Relaxed crystal structures

Rb6SnI8 (R-3), relaxed in r2SCAN+rVV10:
{"group": "R-3", "cell": {"a": 10.632, "c": 21.239}, "sites": [["Rb", "18f", 0.0149, 0.4017, 0.9217], ["Sn", "3a", 0, 0, 0], ["I", "6c", 0, 0, 0.3418], ["I", "18f", 0.008, 0.2507, 0.0861]]}

RbGeI3 (R3m), relaxed in r2SCAN+rVV10:
{"group": "R3m", "cell": {"a": 8.6, "c": 15.815}, "sites": [["Rb", "3a", 0, 0, 0.51], ["Ge", "3a", 0, 0, 0.2478], ["I", "9b", 0.1573, 0.8427, 0.3345]]}

RbLi2I3 (Pmn21), relaxed in r2SCAN+rVV10:
{"group": "Pmn2_1", "cell": {"a": 4.67, "b": 13.336, "c": 7.35}, "sites": [["Rb", "2a", 0, 0.5833, 0], ["Li", "2a", 0, 0.0359, 0.4399], ["Li", "2a", 0, 0.2482, 0.9313], ["I", "2a", 0, 0.0568, 0.0639], ["I", "2a", 0, 0.2279, 0.564], ["I", "2a", 0, 0.6286, 0.5088]]}

RbLi2I2Br (Pmn21), relaxed in r2SCAN+rVV10:
{"group": "Pmn2_1", "cell": {"a": 4.613, "b": 12.632, "c": 7.413}, "sites": [["Rb", "2a", 0, 0.6089, 0], ["Li", "2a", 0, 0.0397, 0.4981], ["Li", "2a", 0, 0.2523, 0.9432], ["I", "2a", 0, 0.0631, 0.1216], ["Br", "2a", 0, 0.2215, 0.6174], ["I", "2a", 0, 0.6178, 0.511]]}

RbAg2I3 (Pmn21), relaxed in r2SCAN+rVV10:
{"group": "Pmn2_1", "cell": {"a": 4.743, "b": 13.383, "c": 7.354}, "sites": [["Rb", "2a", 0, 0.5788, 0], ["Ag", "2a", 0, 0.0304, 0.4074], ["Ag", "2a", 0, 0.2611, 0.8937], ["I", "2a", 0, 0.0626, 0.0249], ["I", "2a", 0, 0.2338, 0.5157], ["I", "2a", 0, 0.6282, 0.5026]]}

RbLi2I3 (Imm2), relaxed in r2SCAN+rVV10:
{"group": "Imm2", "cell": {"a": 4.572, "b": 14.252, "c": 6.495}, "sites": [["Rb", "2b", 0, 0.5, 0.383], ["Li", "4d", 0, 0.1897, 0.3417], ["I", "4d", 0, 0.2039, -0.0872], ["I", "2a", 0, 0, 0.4065]]}

RbLi2I2Br (Imm2), relaxed in r2SCAN+rVV10:
{"group": "Imm2", "cell": {"a": 4.537, "b": 12.73, "c": 7.229}, "sites": [["Rb", "2b", 0, 0.5, 0.383], ["Li", "4d", 0, 0.1816, 0.4385], ["I", "4d", 0, 0.2084, 0.0598], ["Br", "2a", 0, 0, 0.5414]]}

RbLi2I2Br (Imm2), relaxed in r2SCAN:
{"group": "Imm2", "cell": {"a": 4.582, "b": 12.821, "c": 7.342}, "sites": [["Rb", "2b", 0, 0.5, 0.383], ["Li", "4d", 0, 0.1812, 0.4418], ["I", "4d", 0, 0.2092, 0.0655], ["Br", "2a", 0, 0, 0.5455]]}

RbCu2I2Br (Imm2), relaxed in r2SCAN+rVV10:
{"group": "Imm2", "cell": {"a": 4.352, "b": 12.293, "c": 7.007}, "sites": [["Rb", "2b", 0, 0.5, 0.319], ["Cu", "4d", 0, 0.1912, 0.3672], ["I", "4d", 0, 0.2179, 0.0008], ["Br", "2a", 0, 0, 0.4596]]}

RbLi2I2Br (P-4m2), relaxed in r2SCAN+rVV10:
{"group": "P-4m2", "cell": {"a": 4.374, "c": 10.188}, "sites": [["Rb", "1a", 0, 0, 0], ["Li", "2g", 0, 0.5, 0.3733], ["Br", "1d", 0, 0, 0.5], ["I", "2f", 0.5, 0.5, 0.2078]]}

RbLi2I2Br (Pnma), relaxed in r2SCAN+rVV10:
{"group": "Pnma", "cell": {"a": 12.702, "b": 6.158, "c": 10.343}, "sites": [["Rb", "4c", 0.1811, 0.25, 0.0262], ["Li", "8d", 0.0061, -0.001, 0.3478], ["Br", "4c", 0.0982, 0.25, 0.5059], ["I", "4c", 0.3492, 0.25, 0.7321], ["I", "4c", 0.3949, 0.25, 0.3155]]}
